Relaxed structures: I4/mmm Na2HgO2(001) on Fm-3m PbF2(110)

9 cells of Na2HgO2(001) on 4 of PbF2(110), with [3-10] along [1-1-1]; the film is strained by +1.6% and −4.2% in the plane and +0.5% along its normal. The learned potential PET-MAD placed the film on the substrate, for up to three pairs of terminations. DFT then relaxed up to 6 Å on each side of the interface, with the rest of the substrate held and the rest of the film rigid, and the same atoms of each slab alone.

The interface (72 F, 27 Hg, 54 Na, 54 O and 36 Pb atoms), relaxed in r2SCAN+rVV10:
243
Lattice="8.335 5.8937 0 -8.335 5.8937 0 0 0 50.4" pbc="T T F"
F -6.251 4.497 6.811
F -2.084 4.497 6.811
F 2.084 4.497 6.811
F 6.251 4.497 6.811
Pb -4.185 5.891 6.769
Pb -0.018 5.891 6.769
Pb 4.15 5.891 6.769
Pb 8.317 5.891 6.769
F -6.25 7.282 6.833
F -2.082 7.282 6.833
F 2.085 7.282 6.833
F 6.253 7.282 6.833
Pb -2.087 2.947 8.649
Pb 2.08 2.947 8.649
Pb -2.087 8.841 8.649
Pb 2.08 8.841 8.649
F -0.001 1.4 8.673
F -4.171 4.49 8.668
F -0.004 4.49 8.668
F 4.164 4.49 8.668
F -4.168 7.294 8.673
F -0.001 7.294 8.673
F 4.167 7.294 8.673
F -0.004 10.384 8.668
F -6.248 4.429 10.879
F -2.081 4.43 10.879
F 2.087 4.429 10.879
F 6.254 4.429 10.879
Pb -4.172 5.891 10.894
Pb -0.005 5.891 10.894
Pb 4.163 5.891 10.894
Pb 8.33 5.891 10.894
F -6.252 7.351 10.887
F -2.084 7.351 10.887
F 2.083 7.351 10.887
F 6.251 7.351 10.887
F 0 1.473 12.951
Pb -2.084 2.947 12.951
Pb 2.084 2.947 12.951
F -4.168 4.42 12.951
F 0 4.42 12.951
F 4.168 4.42 12.951
F -4.168 7.367 12.951
F 0 7.367 12.951
F 4.168 7.367 12.951
Pb -2.084 8.841 12.951
Pb 2.084 8.841 12.951
F 0 10.314 12.951
Pb 0 0 15.035
F -2.084 1.473 15.035
F 2.084 1.473 15.035
F -6.251 4.42 15.035
F -2.084 4.42 15.035
F 2.084 4.42 15.035
F 6.251 4.42 15.035
Pb -4.168 5.894 15.035
Pb 0 5.894 15.035
Pb 4.167 5.894 15.035
F -2.084 7.367 15.035
F 2.084 7.367 15.035
F 0 1.473 17.119
Pb -2.084 2.947 17.119
Pb 2.084 2.947 17.119
F -4.168 4.42 17.119
F 0 4.42 17.119
F 4.168 4.42 17.119
F -4.168 7.367 17.119
F 0 7.367 17.119
F 4.168 7.367 17.119
Pb -2.084 8.841 17.119
Pb 2.084 8.841 17.119
F 0 10.314 17.119
F -2.057 1.469 19.213
F 2.121 1.499 19.227
F -6.235 4.443 19.168
F -2.111 4.387 19.225
F 2.057 4.414 19.214
F 6.273 4.448 19.171
Pb -4.164 5.882 19.178
Pb -0.01 5.911 19.184
Pb 4.165 5.898 19.166
F 2.052 7.339 19.171
F -2.096 7.358 19.188
Pb 0.006 11.767 19.186
F 4.155 4.4 21.204
F 4.178 7.428 21.2
F 0.049 1.48 21.331
Pb -2.092 2.886 21.346
Pb 2.103 2.972 21.323
F -0.003 4.411 21.341
F 0.021 7.34 21.298
F -0.037 10.309 21.294
F -4.146 4.48 21.382
F -4.147 7.321 21.388
Pb 2.059 8.807 21.384
Pb -2.075 8.864 21.384
Pb -0.032 5.81 23.29
Pb -8.192 5.949 23.31
Pb -4.093 5.898 23.266
Pb 4.158 5.874 23.251
F 6.284 7.224 23.34
F -2.003 7.281 23.297
F 2.141 7.384 23.318
F 2.011 10.318 23.34
F 5.904 4.245 23.428
F -2.118 4.443 23.357
F 2.071 4.468 23.379
F -6.247 7.288 23.351
Na 4.775 3.428 25.408
Na -0.003 2.857 25.489
Na 3.591 8.168 25.495
Na 1.071 9.876 25.542
Na -2.68 4.658 25.646
Na 1.911 5.381 25.606
Na 6.425 6.157 25.565
Na -5.648 6.898 25.65
Na -1.053 7.58 25.585
O 0.425 0.521 25.714
O 4.163 5.798 25.687
O -0.424 5.174 25.757
O -3.283 7.051 25.931
O -5.053 4.526 26.003
O 1.37 7.669 26.11
O -1.342 9.792 26.125
O -2.293 2.469 26.165
O 2.299 3.189 26.174
Hg 0.422 0.513 27.737
Hg 4.164 5.772 27.716
Hg -0.435 5.144 27.774
Hg -3.279 7.069 27.921
Hg -5.075 4.479 27.983
Hg -2.315 2.484 28.124
Hg 2.306 3.158 28.131
Hg 1.372 7.715 28.076
Hg -1.375 9.722 28.088
O 0.442 0.522 29.724
O 4.156 5.756 29.703
O -0.469 5.099 29.762
O -3.257 7.074 29.907
O -5.107 4.446 29.965
O -2.329 2.483 30.093
O 2.303 3.14 30.1
O 1.376 7.723 30.051
O -1.404 9.689 30.061
Na -0.012 2.813 30.324
Na 4.622 3.468 30.335
Na -2.785 4.787 30.328
Na 1.842 5.436 30.322
Na 6.467 6.085 30.317
Na -5.574 6.736 30.326
Na -0.946 7.391 30.334
Na 3.689 8.05 30.341
Na 0.919 10.021 30.34
Na 0.451 0.521 32.288
Na -2.328 2.486 32.288
Na 2.303 3.141 32.288
Na -5.106 4.451 32.288
Na -0.475 5.105 32.288
Na 4.155 5.76 32.288
Na -3.254 7.07 32.288
Na 1.377 7.725 32.288
Na -1.401 9.69 32.288
O -0.012 2.813 32.668
O 4.618 3.468 32.668
O -2.791 4.778 32.668
O 1.84 5.433 32.668
O 6.47 6.088 32.668
O -5.569 6.742 32.668
O -0.939 7.397 32.668
O 3.692 8.052 32.668
O 0.914 10.017 32.668
Hg -0.014 2.81 34.666
Hg 4.617 3.465 34.666
Hg -2.792 4.775 34.666
Hg 1.839 5.43 34.666
Hg 6.469 6.085 34.666
Hg -5.57 6.739 34.666
Hg -0.94 7.394 34.666
Hg 3.691 8.049 34.666
Hg 0.912 10.014 34.666
O -0.012 2.813 36.665
O 4.618 3.468 36.665
O -2.79 4.778 36.665
O 1.84 5.433 36.665
O 6.471 6.088 36.665
O -5.569 6.743 36.665
O -0.938 7.398 36.665
O 3.692 8.052 36.665
O 0.914 10.017 36.665
Na 0.451 0.522 37.044
Na -2.328 2.486 37.044
Na 2.303 3.141 37.044
Na -5.106 4.451 37.044
Na -0.475 5.106 37.044
Na 4.155 5.761 37.044
Na -3.254 7.07 37.044
Na 1.377 7.725 37.044
Na -1.401 9.69 37.044
Na -0.012 2.813 38.977
Na 4.618 3.468 38.977
Na -2.791 4.778 38.977
Na 1.84 5.433 38.977
Na 6.47 6.088 38.977
Na -5.569 6.743 38.977
Na -0.938 7.397 38.977
Na 3.692 8.052 38.977
Na 0.914 10.017 38.977
O 0.45 0.521 39.34
O -2.329 2.485 39.34
O 2.302 3.14 39.34
O -5.107 4.45 39.34
O -0.476 5.105 39.34
O 4.154 5.76 39.34
O -3.255 7.069 39.34
O 1.376 7.724 39.34
O -1.403 9.689 39.34
Hg 0.453 0.52 41.325
Hg -2.325 2.485 41.325
Hg 2.306 3.14 41.325
Hg -5.103 4.45 41.325
Hg -0.473 5.104 41.325
Hg 4.158 5.759 41.325
Hg -3.251 7.069 41.325
Hg 1.38 7.724 41.325
Hg -1.399 9.689 41.325
O 0.46 0.524 43.318
O -2.318 2.489 43.318
O 2.312 3.143 43.318
O -5.097 4.453 43.318
O -0.466 5.108 43.318
O 4.165 5.763 43.318
O -3.244 7.072 43.318
O 1.386 7.727 43.318
O -1.392 9.692 43.318
Na -0.006 2.817 43.644
Na 4.625 3.471 43.644
Na -2.784 4.781 43.644
Na 1.847 5.436 43.644
Na 6.477 6.091 43.644
Na -5.562 6.746 43.644
Na -0.932 7.401 43.644
Na 3.699 8.055 43.644
Na 0.92 10.02 43.644

The strained slab of I4/mmm Na2HgO2(001) alone (27 Hg, 54 Na and 54 O atoms), relaxed in r2SCAN+rVV10:
135
Lattice="8.335 5.8937 0 -8.335 5.8937 0 0 0 32" pbc="T T F"
Na -0.004 2.819 7.006
Na 4.626 3.474 7.006
Na -2.783 4.784 7.006
Na 1.848 5.439 7.006
Na 6.479 6.094 7.006
Na -5.561 6.749 7.006
Na -0.93 7.404 7.006
Na 3.7 8.058 7.006
Na 0.922 10.023 7.006
O 0.46 0.528 7.345
O -2.318 2.492 7.345
O 2.312 3.147 7.344
O -5.097 4.457 7.345
O -0.466 5.112 7.344
O 4.164 5.766 7.345
O -3.244 7.076 7.345
O 1.386 7.731 7.344
O -1.392 9.696 7.345
Hg 0.454 0.523 9.328
Hg -2.324 2.488 9.328
Hg 2.306 3.143 9.328
Hg -5.103 4.453 9.328
Hg -0.472 5.107 9.328
Hg 4.158 5.762 9.328
Hg -3.25 7.072 9.328
Hg 1.38 7.727 9.328
Hg -1.398 9.691 9.328
O 0.448 0.519 11.306
O -2.331 2.483 11.306
O 2.3 3.138 11.306
O -5.109 4.448 11.306
O -0.478 5.103 11.306
O 4.152 5.757 11.306
O -3.257 7.067 11.306
O 1.374 7.722 11.306
O -1.404 9.687 11.306
Na -0.015 2.811 11.691
Na 4.615 3.466 11.691
Na -2.794 4.776 11.691
Na 1.837 5.43 11.691
Na 6.468 6.085 11.691
Na -5.572 6.74 11.691
Na -0.941 7.395 11.691
Na 3.689 8.05 11.691
Na 0.911 10.014 11.691
Na 0.449 0.519 13.623
Na -2.329 2.483 13.623
Na 2.301 3.138 13.623
Na -5.108 4.448 13.623
Na -0.477 5.103 13.623
Na 4.153 5.758 13.623
Na -3.255 7.067 13.623
Na 1.375 7.722 13.623
Na -1.403 9.687 13.623
O -0.014 2.811 14.003
O 4.616 3.466 14.003
O -2.793 4.775 14.003
O 1.838 5.43 14.003
O 6.469 6.085 14.003
O -5.571 6.74 14.003
O -0.94 7.395 14.003
O 3.69 8.05 14.003
O 0.912 10.014 14.003
Hg -0.015 2.808 16.001
Hg 4.615 3.463 16.001
Hg -2.794 4.772 16.001
Hg 1.837 5.427 16.001
Hg 6.467 6.082 16.001
Hg -5.572 6.737 16.001
Hg -0.942 7.392 16.001
Hg 3.689 8.046 16.001
Hg 0.911 10.011 16.001
O -0.014 2.811 18
O 4.616 3.466 18
O -2.792 4.776 18
O 1.838 5.43 18
O 6.469 6.085 18
O -5.571 6.74 18
O -0.94 7.395 18
O 3.69 8.05 18
O 0.912 10.014 18
Na 0.449 0.519 18.379
Na -2.329 2.484 18.379
Na 2.301 3.138 18.379
Na -5.108 4.448 18.379
Na -0.477 5.103 18.379
Na 4.154 5.758 18.379
Na -3.255 7.068 18.379
Na 1.375 7.722 18.379
Na -1.403 9.687 18.379
Na -0.014 2.811 20.312
Na 4.616 3.466 20.312
Na -2.792 4.775 20.312
Na 1.838 5.43 20.312
Na 6.469 6.085 20.312
Na -5.571 6.74 20.312
Na -0.94 7.395 20.312
Na 3.69 8.05 20.312
Na 0.912 10.014 20.312
O 0.448 0.518 20.675
O -2.33 2.483 20.675
O 2.3 3.138 20.675
O -5.109 4.447 20.675
O -0.478 5.102 20.675
O 4.152 5.757 20.675
O -3.257 7.067 20.675
O 1.374 7.722 20.675
O -1.404 9.686 20.675
Hg 0.452 0.518 22.66
Hg -2.327 2.482 22.66
Hg 2.304 3.137 22.66
Hg -5.105 4.447 22.66
Hg -0.475 5.102 22.66
Hg 4.156 5.757 22.66
Hg -3.253 7.066 22.66
Hg 1.378 7.721 22.66
Hg -1.401 9.686 22.66
O 0.458 0.521 24.653
O -2.32 2.486 24.653
O 2.311 3.141 24.653
O -5.098 4.45 24.653
O -0.468 5.105 24.653
O 4.163 5.76 24.653
O -3.246 7.07 24.653
O 1.384 7.725 24.653
O -1.394 9.689 24.653
Na -0.007 2.814 24.979
Na 4.623 3.469 24.979
Na -2.786 4.779 24.979
Na 1.845 5.433 24.979
Na 6.475 6.088 24.979
Na -5.564 6.743 24.979
Na -0.934 7.398 24.979
Na 3.697 8.053 24.979
Na 0.919 10.017 24.979
